Relaxed structures from a DFT study of Sr in place of Hf paired with a vacancy of O at the 180° domain wall on (010) in polar orthorhombic (Pca21) Hf0.5Zr0.5O2

They can include metastable forms and reference structures, such as a clean host or a free molecule. Learned potentials proposed many of the starting structures, and made any amorphous part.

The defect with the wall at one place (Hf35O143SrZr36), relaxed in r2SCAN+rVV10:
215
Lattice="5.0629 5.2509 0 -5.0629 5.2509 0 -0.0001 0.0004 45.5355" pbc="T T T"
O -1.258 1.562 -0.004
O 1.268 3.782 0.006
O -1.242 4.108 0.029
O 3.821 4.108 0.029
O -3.804 6.328 0.031
O 1.258 6.328 0.031
O -1.258 6.813 -0.004
O 1.268 9.033 0.006
Hf 0.052 2.565 1.214
Zr -2.44 5.352 1.237
Zr 2.623 5.352 1.237
Hf 0.052 7.816 1.214
O 1.777 1.961 2.246
O 1.777 7.212 2.246
O -0.749 0.817 2.283
O -0.749 6.068 2.283
O -0.825 3.473 2.804
O -0.825 8.724 2.804
O -3.358 4.555 2.853
O 1.705 4.555 2.853
Zr -2.547 2.806 3.885
Zr 2.516 2.806 3.885
Hf -0.017 5.141 3.902
Hf -0.017 10.392 3.903
O -1.261 1.465 4.9
O -3.808 6.486 4.898
O 1.255 6.486 4.898
O -1.261 6.716 4.9
O 1.259 3.866 5.256
O -1.256 4.082 5.255
O 3.807 4.082 5.255
O 1.259 9.117 5.256
Hf -0.008 2.504 6.246
Hf -0.008 7.755 6.246
Zr -2.537 5.441 6.252
Zr 2.526 5.442 6.252
O 1.799 1.978 7.239
O 1.799 7.229 7.239
O -0.722 0.766 7.265
O -0.722 6.017 7.265
O -0.721 3.387 7.926
O -0.721 8.638 7.926
O -3.263 4.607 7.953
O 1.8 4.607 7.953
Zr -2.542 2.817 8.928
Zr 2.52 2.817 8.928
Hf -0.013 5.127 8.934
Hf -0.013 10.378 8.934
O -1.272 1.454 9.938
O -3.819 6.491 9.937
O 1.244 6.491 9.937
O -1.272 6.705 9.938
O 1.249 3.855 10.294
O -1.267 4.092 10.291
O 3.796 4.092 10.291
O 1.249 9.106 10.294
Hf -0.034 2.514 11.277
Zr -2.563 5.427 11.296
Zr 2.5 5.427 11.296
Hf -0.034 7.765 11.277
O 1.674 1.918 12.343
O 1.674 7.169 12.343
O -0.856 6.106 12.393
O 4.207 6.106 12.394
O -0.773 3.442 12.903
O -3.307 4.584 12.945
O 1.756 4.584 12.944
O -0.772 8.693 12.903
Zr -2.46 2.721 13.939
Zr 2.604 2.721 13.94
Hf 0.028 5.184 13.966
Hf 0.028 10.435 13.966
O -1.287 1.471 15.167
O 1.237 3.692 15.157
O -1.276 4.177 15.195
O 3.785 4.178 15.194
O -3.841 6.399 15.199
O 1.222 6.398 15.199
O -1.287 6.721 15.167
O 1.238 8.942 15.156
Hf -0.078 2.691 16.376
Zr -2.65 5.146 16.4
Zr 2.413 5.146 16.4
Hf -0.077 7.942 16.378
O -1.817 3.28 17.403
O 0.712 4.439 17.445
O -1.818 8.53 17.401
O 0.708 9.694 17.44
O 0.775 1.782 17.978
O -1.754 5.938 18.027
O 3.312 5.94 18.025
O 0.777 7.033 17.977
Zr -2.56 7.693 19.047
Zr 2.509 7.692 19.049
Hf -0.022 0.115 19.068
Hf -0.024 5.358 19.071
O 3.759 4.007 20.05
O 1.217 9.045 20.048
O 1.213 3.783 20.06
O -1.299 4.005 20.059
O -1.303 1.373 20.426
O -3.853 6.431 20.432
O 1.211 6.429 20.421
O -1.306 6.626 20.424
Hf -0.044 2.746 21.421
Zr -2.582 5.052 21.412
Zr 2.484 5.051 21.409
Hf -0.053 8.017 21.388
O -1.891 3.249 22.378
O 0.62 4.507 22.392
O -1.885 8.499 22.388
O 0.605 9.775 22.381
O -1.889 5.886 23.132
O 3.187 5.854 23.127
O 0.647 7.122 23.082
O 0.638 1.881 23.155
Hf -0.025 0.115 24.126
Hf -0.029 5.43 24.075
Zr 2.472 7.648 24.071
Zr -2.555 7.68 24.11
O 1.259 9.098 24.942
O 1.228 3.895 25.009
O -1.277 3.968 25.026
O 3.778 3.966 25.095
O 1.2 6.459 25.505
O -1.309 6.596 25.463
O 3.746 6.601 25.46
O 1.201 1.291 25.604
Hf -0.104 2.867 26.235
Zr -2.549 5.035 26.495
Zr 2.498 5.031 26.494
Hf -0.028 8.006 26.454
O 0.759 9.698 27.229
O -1.75 3.275 27.468
O 0.666 4.329 27.488
O -1.83 8.546 27.497
O 2.984 5.969 28.15
O -2.029 5.933 28.244
O 0.523 7.157 28.223
Sr 0.069 0.121 29.152
Hf 0.049 5.362 29.212
Zr 2.529 7.68 29.24
Zr -2.307 7.75 29.362
O 1.291 3.831 30.087
O -1.215 4.019 30.171
O 1.371 8.96 30.345
O -1.238 9.169 30.339
O -1.291 1.467 30.647
O 1.295 6.386 30.551
O -3.643 6.641 30.64
O -1.134 6.568 30.616
Hf 0.061 2.779 31.561
Zr -2.489 5.068 31.58
Zr 2.595 5.091 31.601
Hf 0.073 8 31.633
O -1.743 3.324 32.6
O -4.32 4.538 32.594
O 0.765 4.52 32.555
O -1.753 8.537 32.622
O 0.724 1.903 33.291
O -1.762 5.914 33.292
O 3.291 5.909 33.309
O 0.791 7.12 33.284
Hf 0.052 0.152 34.287
Hf 0.054 5.387 34.273
Zr -2.488 7.689 34.279
Zr 2.607 7.703 34.279
O 1.303 3.833 35.252
O -1.204 4.014 35.27
O 3.855 4.014 35.27
O 1.31 9.077 35.252
O 1.302 6.449 35.65
O -1.208 6.629 35.642
O -1.211 1.387 35.656
O -3.762 6.45 35.659
Hf 0.052 2.773 36.621
Zr -2.483 5.067 36.625
Zr 2.579 5.07 36.622
Hf 0.05 8.019 36.611
O -1.775 3.278 37.607
O -4.315 4.502 37.632
O 0.748 4.503 37.635
O -1.779 8.525 37.603
O 0.729 1.882 38.311
O -1.789 5.901 38.334
O 3.274 5.9 38.335
O 0.73 7.133 38.308
Hf 0.029 0.136 39.307
Hf 0.029 5.388 39.308
Zr -2.504 7.697 39.3
Zr 2.558 7.695 39.3
O 1.284 3.809 40.31
O -1.231 4.019 40.307
O 3.832 4.019 40.307
O 1.284 9.06 40.309
O -1.238 1.402 40.669
O -3.784 6.423 40.667
O 1.279 6.423 40.667
O -1.238 6.654 40.669
Hf 0.039 2.748 41.649
Hf 0.039 8 41.649
Zr -2.493 5.082 41.666
Zr 2.57 5.082 41.667
O -1.674 3.34 42.715
O -1.674 8.591 42.715
O -4.207 4.407 42.766
O 0.856 4.407 42.766
O 0.761 1.818 43.278
O -1.766 5.929 43.317
O 3.297 5.929 43.317
O 0.761 7.069 43.278
Hf -0.041 0.072 44.337
Hf -0.041 5.323 44.337
Zr -2.615 7.789 44.311
Zr 2.448 7.789 44.311

The defect with the wall at one place (Hf35O143SrZr36), relaxed in r2SCAN+rVV10:
215
Lattice="5.0629 5.2509 0 -5.0629 5.2509 0 -0.0001 0.0004 45.5355" pbc="T T T"
Hf -0.029 2.543 1.169
Zr -2.521 5.332 1.192
Zr 2.542 5.334 1.194
Hf -0.025 7.794 1.173
O 1.696 1.937 2.207
O -0.828 6.045 2.247
O 4.241 6.04 2.239
O 1.707 7.196 2.201
O -0.894 3.445 2.767
O -3.425 4.537 2.822
O 1.635 4.534 2.818
O -0.89 8.698 2.773
Zr -2.621 2.788 3.845
Zr 2.441 2.783 3.838
Hf -0.093 5.115 3.861
Hf -0.084 10.375 3.859
O 1.177 6.468 4.843
O -1.334 1.44 4.852
O -3.871 6.465 4.872
O -1.344 6.693 4.865
O 1.192 3.84 5.226
O -1.332 4.063 5.211
O 3.737 4.053 5.208
O 1.19 9.106 5.232
Hf -0.076 2.467 6.214
Zr -2.605 5.42 6.221
Zr 2.465 5.414 6.193
Hf -0.09 7.74 6.188
O -0.769 6.003 7.211
O 4.303 5.957 7.19
O 1.731 7.211 7.151
O 1.712 1.945 7.266
O -0.807 3.385 7.851
O 1.746 4.585 7.913
O -0.758 8.625 7.903
O -3.314 4.633 7.966
Zr -2.678 2.777 8.839
Zr 2.471 2.813 8.936
Hf -0.049 5.099 8.857
Hf -0.087 10.361 8.929
O -1.35 1.428 9.701
O 1.189 6.469 9.864
O -1.336 6.636 9.864
O 1.208 1.275 10.203
O -1.353 3.979 10.187
O 3.704 4.055 10.229
O 1.163 3.823 10.293
O 1.172 9.094 10.277
Hf -0.256 2.494 11.144
Zr -2.489 5.279 11.21
Zr 2.423 5.422 11.312
Hf -0.08 7.689 11.264
O 4.196 6.04 12.016
O -0.654 5.857 12.156
O 1.736 7.262 12.272
O -1.059 8.397 12.814
O -0.62 3.253 12.982
O 1.769 4.507 13.013
O -2.99 4.708 12.988
Hf -0.048 5.122 13.997
Sr -0.087 10.406 13.955
Zr -2.555 2.839 14.051
Zr 2.535 2.92 14.268
O 1.309 1.44 15.04
O 1.23 6.522 14.955
O -1.24 6.66 14.972
O -1.377 1.57 15.154
O -1.275 4.104 15.339
O 1.177 4.023 15.466
O 1.305 9.089 15.467
O 3.681 3.915 15.582
Hf -0.025 2.532 16.398
Zr -2.569 5.458 16.365
Zr 2.49 5.511 16.423
Hf -0.008 7.729 16.398
O -0.684 0.742 17.383
O 1.808 1.999 17.392
O -0.72 5.989 17.377
O 1.781 7.219 17.413
O -0.727 3.391 18.087
O -3.234 4.631 18.114
O 1.827 4.627 18.139
O -0.66 8.601 18.134
Zr -2.561 2.848 19.096
Zr 2.521 2.832 19.081
Hf -0.021 5.13 19.085
Hf -0.014 10.374 19.079
O -1.281 1.446 20.055
O -3.825 6.518 20.067
O 1.233 6.522 20.071
O -1.278 6.686 20.065
O 1.239 3.891 20.46
O -1.272 4.072 20.458
O 3.792 4.073 20.468
O 1.246 9.149 20.469
Hf -0.024 2.501 21.414
Zr -2.555 5.46 21.428
Zr 2.508 5.456 21.422
Hf -0.026 7.754 21.419
O -0.723 0.767 22.435
O 1.799 1.994 22.41
O -0.723 6.02 22.438
O 1.8 7.245 22.409
O -0.71 3.386 23.113
O -3.251 4.625 23.145
O 1.812 4.624 23.141
O -0.707 8.635 23.119
Zr -2.544 2.827 24.101
Zr 2.519 2.828 24.103
Hf -0.014 5.131 24.108
Hf -0.015 10.383 24.108
O -1.276 1.458 25.113
O -3.824 6.502 25.112
O 1.239 6.502 25.112
O -1.276 6.709 25.114
O 1.249 3.864 25.474
O -1.267 4.098 25.471
O 3.795 4.098 25.472
O 1.248 9.116 25.475
Hf -0.035 2.52 26.448
Hf -0.035 7.771 26.448
Zr -2.565 5.435 26.467
Zr 2.498 5.436 26.468
O 1.671 1.924 27.52
O 1.671 7.175 27.52
O -0.859 6.115 27.572
O 4.204 6.115 27.571
O -0.767 3.449 28.079
O -3.301 4.591 28.122
O 1.762 4.591 28.121
O -0.767 8.7 28.079
Zr -2.453 2.727 29.109
Zr 2.61 2.726 29.109
Hf 0.032 5.189 29.137
Hf 0.033 10.44 29.137
O -1.288 1.476 30.343
O 1.247 3.694 30.331
O -1.288 6.727 30.343
O 1.247 8.945 30.331
O -1.267 4.182 30.371
O 3.796 4.182 30.371
O -3.842 6.401 30.377
O 1.221 6.402 30.377
Hf -0.069 2.693 31.547
Hf -0.07 7.944 31.547
Zr -2.643 5.151 31.57
Zr 2.42 5.151 31.57
O -1.803 3.287 32.582
O 0.725 4.438 32.621
O -1.803 8.538 32.582
O 0.725 9.689 32.621
O 0.784 1.782 33.148
O 0.784 7.033 33.148
O -1.744 5.945 33.196
O 3.319 5.945 33.196
Hf -0.022 0.109 34.237
Hf -0.021 5.36 34.237
Zr -2.555 7.698 34.217
Zr 2.508 7.698 34.217
O 1.219 3.785 35.238
O -1.297 4.015 35.235
O 3.766 4.015 35.235
O 1.219 9.036 35.238
O -1.305 1.382 35.595
O -3.853 6.419 35.595
O 1.21 6.419 35.595
O -1.305 6.633 35.595
Hf -0.041 2.746 36.578
Zr -2.574 5.057 36.584
Zr 2.489 5.057 36.584
Hf -0.041 7.997 36.578
O -1.852 3.269 37.577
O 0.669 4.482 37.603
O -1.852 8.52 37.576
O 0.669 9.733 37.603
O 0.657 1.859 38.264
O -1.864 5.891 38.29
O 3.199 5.891 38.29
O 0.657 7.111 38.265
Hf -0.054 0.118 39.266
Hf -0.055 5.369 39.266
Zr -2.588 7.681 39.258
Zr 2.475 7.681 39.258
O 1.201 3.79 40.275
O -1.313 4.006 40.274
O 3.75 4.006 40.273
O 1.201 9.041 40.276
O -1.323 1.39 40.63
O -3.87 6.403 40.628
O 1.193 6.404 40.628
O -1.324 6.641 40.63
Hf -0.043 2.73 41.609
Zr -2.576 5.067 41.626
Zr 2.486 5.066 41.625
Hf -0.043 7.982 41.609
O -1.749 3.329 42.683
O 0.782 4.385 42.733
O -1.749 8.58 42.683
O 0.782 9.635 42.734
O 0.682 1.798 43.238
O 0.681 7.049 43.238
O -1.845 5.915 43.278
O 3.218 5.915 43.276
Zr 2.367 2.52 44.269
Hf -0.124 5.304 44.294
Hf 4.938 5.304 44.294
Zr 2.365 7.772 44.267
O -1.343 1.544 45.491
O 1.194 3.763 45.509
O -1.317 4.089 45.529
O 3.746 4.089 45.53
O -3.888 6.308 45.526
O 1.173 6.308 45.526
O -1.342 6.795 45.495
O 1.194 9.015 45.509

The defect with the wall at one place (Hf35O143SrZr36), relaxed in r2SCAN+rVV10:
215
Lattice="5.0629 5.2509 0 -5.0629 5.2509 0 -0.0001 0.0004 45.5355" pbc="T T T"
O -1.257 4.104 0.016
O 3.806 4.104 0.015
O -3.822 6.324 0.015
O 1.241 6.324 0.015
Hf 0.036 2.561 1.197
Zr -2.455 5.349 1.22
Zr 2.608 5.349 1.22
Hf 0.036 7.812 1.197
O 1.763 1.958 2.229
O 1.763 7.209 2.229
O -0.764 0.813 2.267
O -0.764 6.064 2.267
O -0.837 3.468 2.79
O -3.371 4.552 2.838
O 1.692 4.552 2.838
O -0.838 8.719 2.79
Zr -2.56 2.802 3.868
Zr 2.503 2.802 3.868
Hf -0.03 5.137 3.886
Hf -0.03 10.388 3.886
O -1.274 1.461 4.884
O -3.821 6.483 4.882
O 1.242 6.483 4.882
O -1.274 6.712 4.884
O 1.247 3.863 5.241
O -1.268 4.079 5.24
O 3.795 4.079 5.24
O 1.247 9.114 5.241
Hf -0.02 2.501 6.229
Zr -2.55 5.439 6.235
Zr 2.513 5.439 6.235
Hf -0.02 7.752 6.228
O -0.734 0.763 7.249
O 1.787 1.975 7.223
O -0.734 6.014 7.25
O 1.787 7.226 7.223
O -0.731 3.384 7.91
O -3.273 4.604 7.937
O 1.79 4.604 7.937
O -0.731 8.635 7.911
Zr -2.553 2.814 8.91
Zr 2.51 2.814 8.911
Hf -0.023 5.125 8.917
Hf -0.023 10.375 8.917
O -1.282 1.451 9.922
O -3.829 6.488 9.921
O 1.234 6.488 9.92
O -1.281 6.703 9.924
O 1.239 3.852 10.278
O -1.277 4.09 10.273
O 3.786 4.091 10.275
O 1.24 9.103 10.277
Hf -0.045 2.512 11.258
Zr -2.572 5.423 11.28
Zr 2.489 5.425 11.28
Hf -0.043 7.764 11.261
O 1.657 1.913 12.33
O 1.663 7.168 12.325
O -0.869 6.107 12.383
O 4.192 6.108 12.383
O -0.784 3.443 12.882
O -3.317 4.585 12.928
O 1.744 4.58 12.928
O -0.783 8.695 12.885
Zr -2.462 2.711 13.923
Zr 2.594 2.715 13.918
Hf 0.018 5.179 13.952
Hf 0.022 10.437 13.951
O 1.228 3.681 15.137
O 1.23 8.94 15.129
O -1.294 1.463 15.157
O -1.283 4.165 15.177
O 3.775 4.17 15.172
O -3.853 6.399 15.202
O 1.213 6.4 15.179
O -1.299 6.715 15.152
Hf -0.097 7.958 16.344
Hf -0.082 2.687 16.376
Zr -2.659 5.134 16.381
Zr 2.404 5.14 16.376
O -1.851 3.262 17.369
O 0.664 4.464 17.391
O -1.847 8.514 17.384
O 0.651 9.737 17.382
O 0.736 1.816 18.04
O -1.792 5.93 18.025
O 3.289 5.901 18.016
O 0.752 7.046 17.954
Hf -0.015 5.413 19.03
Zr 2.485 7.666 19.013
Hf -0.013 0.103 19.082
Zr -2.543 7.697 19.056
O 1.255 9.072 19.917
O 1.228 3.871 19.98
O -1.273 3.985 20.002
O 3.779 3.988 20.069
O 1.198 6.444 20.447
O -1.309 6.608 20.404
O 3.744 6.615 20.394
O 1.193 1.272 20.553
Hf -0.107 2.859 21.203
Hf -0.025 8.001 21.414
Zr -2.547 5.038 21.457
Zr 2.496 5.033 21.455
O 0.778 9.68 22.208
O -1.738 3.281 22.437
O 0.681 4.321 22.457
O -1.819 8.548 22.465
O 3.012 5.982 23.095
O -2.017 5.938 23.201
O 0.541 7.141 23.174
Sr 0.069 0.118 24.116
Hf 0.045 5.358 24.172
Zr 2.53 7.679 24.198
Zr -2.309 7.753 24.324
O 1.288 3.829 25.053
O -1.219 4.018 25.135
O 1.368 8.955 25.308
O -1.241 9.169 25.302
O 1.294 6.381 25.509
O -1.294 1.466 25.609
O -3.644 6.639 25.602
O -1.135 6.569 25.576
Hf 0.059 2.777 26.523
Zr -2.492 5.065 26.542
Zr 2.591 5.09 26.564
Hf 0.07 7.997 26.595
O 0.762 4.518 27.518
O -1.746 3.321 27.563
O -4.323 4.537 27.555
O -1.756 8.534 27.584
O 0.79 7.117 28.247
O 0.722 1.901 28.254
O -1.763 5.911 28.255
O 3.29 5.906 28.272
Hf 0.051 0.15 29.249
Hf 0.053 5.386 29.235
Zr -2.489 7.686 29.241
Zr 2.607 7.699 29.241
O 1.302 3.832 30.213
O -1.205 4.01 30.229
O 3.855 4.009 30.229
O 1.309 9.076 30.212
O -1.212 1.381 30.62
O -3.762 6.45 30.623
O 1.301 6.449 30.614
O -1.209 6.624 30.606
Hf 0.051 2.772 31.581
Zr -2.485 5.062 31.585
Zr 2.577 5.065 31.582
Hf 0.049 8.018 31.571
O -1.789 3.267 32.559
O -4.33 4.507 32.584
O 0.734 4.509 32.587
O -1.793 8.514 32.555
O 0.723 1.885 33.279
O -1.795 5.892 33.303
O 3.267 5.891 33.303
O 0.723 7.136 33.276
Hf 0.037 0.14 34.27
Hf 0.037 5.393 34.271
Zr -2.495 7.687 34.262
Zr 2.567 7.685 34.263
O 1.292 3.823 35.246
O -1.224 3.999 35.243
O 3.838 3.998 35.243
O 1.291 9.073 35.245
O -1.23 1.374 35.642
O -3.776 6.446 35.641
O 1.287 6.447 35.641
O -1.23 6.625 35.642
Hf 0.033 2.764 36.6
Zr -2.499 5.06 36.606
Zr 2.564 5.059 36.607
Hf 0.033 8.015 36.601
O -1.794 3.272 37.589
O -4.336 4.501 37.617
O 0.727 4.5 37.617
O -1.794 8.524 37.59
O 0.71 1.879 38.296
O -1.81 5.895 38.321
O 3.252 5.895 38.321
O 0.71 7.13 38.296
Hf 0.011 0.132 39.292
Hf 0.011 5.383 39.291
Zr -2.522 7.69 39.284
Zr 2.541 7.69 39.284
O 1.266 3.805 40.294
O -1.248 4.014 40.292
O 3.814 4.014 40.292
O 1.266 9.056 40.294
O -1.256 1.398 40.654
O -3.803 6.418 40.651
O 1.26 6.418 40.651
O -1.256 6.649 40.654
Hf 0.022 2.744 41.632
Zr -2.511 5.077 41.65
Zr 2.552 5.077 41.65
Hf 0.022 7.995 41.632
O -1.69 3.336 42.7
O -1.69 8.587 42.7
O -4.223 4.401 42.751
O 0.84 4.401 42.751
O 0.744 1.813 43.262
O -1.783 5.924 43.301
O 3.28 5.924 43.301
O 0.744 7.064 43.262
Hf -0.059 0.068 44.32
Zr 2.431 2.534 44.294
Hf -0.058 5.318 44.32
Zr 2.43 7.784 44.294
O -1.275 1.559 45.515
O 1.253 3.778 45.525
O -1.275 6.81 45.515
O 1.253 9.029 45.525

The defect with the wall at one place (Hf35O143SrZr36), relaxed in r2SCAN+rVV10:
215
Lattice="5.0629 5.2509 0 -5.0629 5.2509 0 -0.0001 0.0004 45.5355" pbc="T T T"
O 1.239 3.798 -0.002
O -1.273 4.119 0.011
O 3.79 4.119 0.011
O -3.832 6.341 0.015
O 1.231 6.341 0.015
O 1.239 9.049 -0.002
Hf 0.033 2.57 1.202
Zr -2.466 5.363 1.222
Zr 2.597 5.363 1.223
Hf 0.033 7.821 1.202
O 1.763 1.967 2.231
O 1.763 7.218 2.232
O -0.762 0.814 2.267
O -0.762 6.065 2.267
O -0.831 3.472 2.796
O -3.364 4.557 2.843
O 1.699 4.557 2.843
O -0.831 8.723 2.796
Zr -2.552 2.806 3.874
Zr 2.511 2.806 3.874
Hf -0.024 5.141 3.889
Hf -0.023 10.392 3.889
O -1.261 1.462 4.884
O -3.807 6.486 4.88
O 1.256 6.486 4.881
O -1.261 6.713 4.884
O 1.259 3.869 5.245
O -1.256 4.077 5.244
O 3.807 4.076 5.244
O 1.258 9.12 5.245
Hf 0.001 2.497 6.231
Zr -2.531 5.442 6.238
Zr 2.532 5.442 6.237
Hf 0.001 7.747 6.23
O -0.694 0.749 7.239
O 1.825 1.984 7.214
O -0.695 6.001 7.242
O 1.825 7.234 7.215
O -0.696 3.376 7.919
O -3.238 4.606 7.946
O 1.827 4.606 7.947
O -0.696 8.627 7.921
Zr -2.529 2.816 8.915
Zr 2.536 2.815 8.916
Hf 0.003 5.114 8.922
Hf 0.001 10.363 8.922
O -1.251 1.428 9.894
O -3.795 6.5 9.893
O 1.266 6.499 9.896
O -1.25 6.681 9.901
O 1.27 3.873 10.291
O -1.247 4.055 10.288
O 3.817 4.052 10.292
O 1.27 9.127 10.292
Hf 0.007 2.48 11.249
Zr -2.524 5.439 11.258
Zr 2.542 5.438 11.263
Hf 0.011 7.736 11.257
O 1.83 1.971 12.245
O 1.846 7.229 12.233
O -0.673 0.734 12.258
O -0.69 5.999 12.272
O -0.678 3.366 12.936
O -3.216 4.605 12.976
O 1.852 4.595 12.973
O -0.66 8.611 12.959
Zr -2.507 2.82 13.936
Zr 2.557 2.795 13.943
Hf 0.023 5.099 13.941
Hf 0.034 10.37 13.95
O -1.229 1.435 14.903
O 1.275 6.494 14.913
O -3.759 6.474 14.971
O -1.236 6.673 14.964
O 1.289 3.837 15.302
O -1.234 4.078 15.289
O 3.839 4.05 15.299
O 1.297 9.119 15.335
Hf 0.004 2.471 16.294
Zr 2.567 5.421 16.276
Hf 0.024 7.739 16.251
Zr -2.501 5.405 16.351
O 1.786 7.2 17.248
O -0.725 0.753 17.296
O 1.707 1.912 17.415
O -0.773 6.138 17.438
O -0.774 3.478 17.847
O 1.814 4.568 17.924
O -0.642 8.72 17.936
O -3.198 4.665 18.085
Zr -2.476 2.689 18.914
Zr -2.307 8.037 18.889
Hf 0.074 5.072 18.979
Hf 0.057 10.412 19.056
O -1.014 1.548 19.766
O 1.406 6.291 20.045
O 1.217 3.534 20.137
O -1.346 6.635 20.181
O 1.207 8.867 20.17
O -1.235 4.02 20.293
O 3.75 4.171 20.25
O -4.104 6.053 21.048
Hf -0.168 2.517 21.395
Hf 0.032 7.723 21.393
Zr -2.522 4.915 21.589
Zr 2.327 4.877 21.598
O 0.565 6.007 22.414
O 3.423 6.414 22.527
O 1.36 3.325 22.638
O -1.231 8.687 22.679
O 1.425 8.738 22.651
O -1.106 3.699 22.853
O -2.161 6.052 23.214
Sr -4.986 5.23 23.898
Zr -2.457 2.579 24.179
Hf -0.202 5.267 24.166
Zr -2.512 7.872 24.234
O 1.369 6.322 25.022
O 1.083 3.835 25.151
O 3.643 4.036 25.275
O -1.404 4.059 25.308
O 1.258 8.906 25.36
O -1.292 1.472 25.539
O -1.117 6.636 25.484
O -3.711 6.623 25.566
Zr 2.437 5.196 26.495
Hf -0.045 2.766 26.562
Zr -2.658 5.131 26.589
Hf -0.139 8.1 26.609
O 0.673 4.577 27.521
O -1.804 3.374 27.63
O 3.182 3.381 27.587
O 0.64 9.831 27.593
O 0.744 7.124 28.127
O -1.828 6.005 28.23
O 3.23 5.979 28.225
O 0.678 1.927 28.261
Hf -0.051 5.422 29.212
Zr 2.499 7.74 29.23
Hf -0.067 0.204 29.268
Zr -2.587 7.749 29.256
O 1.194 3.872 30.22
O -1.307 4.072 30.242
O 3.743 4.068 30.24
O 1.197 9.113 30.212
O 1.198 1.247 30.633
O -1.321 1.434 30.619
O 1.186 6.485 30.58
O -1.313 6.685 30.601
Hf -0.052 2.82 31.589
Zr -2.583 5.11 31.588
Zr 2.465 5.119 31.59
Hf -0.051 8.062 31.577
O -1.881 3.316 32.566
O 3.178 3.316 32.56
O 0.643 4.552 32.592
O 0.643 9.801 32.588
O 0.637 1.932 33.284
O -1.874 5.94 33.3
O 3.186 5.936 33.303
O 0.65 7.174 33.266
Hf -0.043 0.183 34.274
Hf -0.044 5.437 34.279
Zr -2.576 7.73 34.266
Zr 2.489 7.727 34.269
O 1.215 3.866 35.249
O -1.3 4.041 35.247
O 3.762 4.041 35.246
O 1.215 9.114 35.247
O -1.304 1.416 35.645
O -3.85 6.486 35.642
O 1.212 6.488 35.641
O -1.304 6.669 35.642
Hf -0.036 2.802 36.606
Zr -2.57 5.101 36.612
Zr 2.494 5.101 36.612
Hf -0.037 8.055 36.607
O -1.859 3.312 37.592
O 0.663 4.538 37.619
O -1.859 8.563 37.592
O 0.663 9.789 37.619
O 0.654 1.917 38.298
O -1.865 5.932 38.323
O 3.197 5.931 38.325
O 0.654 7.168 38.298
Hf -0.041 0.169 39.298
Hf -0.04 5.42 39.297
Zr -2.572 7.725 39.29
Zr 2.491 7.725 39.29
O 1.22 3.84 40.296
O -1.295 4.047 40.294
O 3.768 4.047 40.294
O 1.22 9.091 40.295
O -1.3 1.432 40.657
O -3.846 6.452 40.654
O 1.217 6.452 40.654
O -1.3 6.683 40.657
Hf -0.016 2.775 41.639
Hf -0.016 8.025 41.639
Zr -2.551 5.11 41.654
Zr 2.512 5.11 41.654
O -1.73 3.366 42.7
O -4.262 4.436 42.748
O 0.801 4.436 42.748
O -1.73 8.617 42.7
O 0.717 1.848 43.268
O -1.808 5.952 43.304
O 3.255 5.952 43.304
O 0.717 7.099 43.268
Hf -0.082 0.095 44.324
Zr 2.416 2.555 44.302
Hf -0.082 5.346 44.324
Zr 2.416 7.806 44.302
O -1.287 1.576 45.521
O -1.287 6.827 45.521
